Relaxed crystal structures

VO(SO4) (P4/n), relaxed in r2SCAN+rVV10:
{"group": "P4/n", "origin": 2, "cell": {"a": 6.227, "c": 3.965}, "sites": [["V", "2c", 0.25, 0.25, 0.1246], ["S", "2a", 0.25, 0.75, 0], ["O", "2c", 0.25, 0.25, 0.7223], ["O", "8g", 0.0624, 0.7049, 0.7835]]}

KVO2 (I-42d), relaxed in r2SCAN+rVV10:
{"group": "I-42d", "cell": {"a": 5.789, "c": 7.251}, "sites": [["V", "4a", 0, 0, 0], ["K", "4b", 0, 0, 0.5], ["O", "8d", 0.1387, 0.25, 0.125]]}

VAsO4 (I41md), relaxed in r2SCAN+rVV10:
{"group": "I4_1md", "cell": {"a": 6.262, "c": 5.932}, "sites": [["V", "4a", 0, 0, 0], ["As", "4a", 0, 0, 0.517], ["O", "8b", 0, 0.3063, 0.9926], ["O", "8b", 0, 0.3075, 0.5243]]}

AgVO3 (I41md), relaxed in r2SCAN+rVV10:
{"group": "I4_1md", "cell": {"a": 6.754, "c": 10.78}, "sites": [["V", "8b", 0, 0.259, 0.144], ["Ag", "8b", 0, 0.2259, 0.623], ["O", "4a", 0, 0, 0.139], ["O", "4a", 0, 0, 0.8142], ["O", "16c", 0.2157, 0.2009, -0.0113]]}

PdVO4 (I41md), relaxed in r2SCAN+rVV10:
{"group": "I4_1md", "cell": {"a": 6.379, "c": 5.996}, "sites": [["V", "4a", 0, 0, 0], ["Pd", "4a", 0, 0, 0.502], ["O", "8b", 0, 0.3026, 0.0104], ["O", "8b", 0, 0.3109, 0.4894]]}

PtVO4 (I41md), relaxed in PBE+U:
{"group": "I4_1md", "cell": {"a": 6.429, "c": 6.182}, "sites": [["V", "4a", 0, 0, 0], ["Pt", "4a", 0, 0, 0.5042], ["O", "8b", 0, 0.303, 0.0079], ["O", "8b", 0, 0.31, 0.4941]]}
